Relaxed crystal structures

TiMnZnGa (Pmmm), relaxed in r2SCAN:
{"group": "Pmmm", "cell": {"a": 4.004, "b": 3.96, "c": 3.733}, "sites": [["Zn", "1a", 0, 0, 0], ["Ga", "1f", 0.5, 0.5, 0], ["Mn", "1g", 0, 0.5, 0.5], ["Ti", "1d", 0.5, 0, 0.5]]}

MnCuZnGa (Pmmm), relaxed in r2SCAN:
{"group": "Pmmm", "cell": {"a": 3.756, "b": 3.865, "c": 3.697}, "sites": [["Zn", "1a", 0, 0, 0], ["Ga", "1f", 0.5, 0.5, 0], ["Mn", "1g", 0, 0.5, 0.5], ["Cu", "1d", 0.5, 0, 0.5]]}

La2Mn3IrSi4 (P-4m2), relaxed in r2SCAN:
{"group": "P-4m2", "cell": {"a": 4.171, "c": 10.461}, "sites": [["La", "2g", 0, 0.5, 0.2539], ["Mn", "1a", 0, 0, 0], ["Mn", "1b", 0.5, 0.5, 0], ["Mn", "1c", 0.5, 0.5, 0.5], ["Ir", "1d", 0, 0, 0.5], ["Si", "2g", 0, 0.5, 0.6228], ["Si", "2g", 0, 0.5, 0.8647]]}
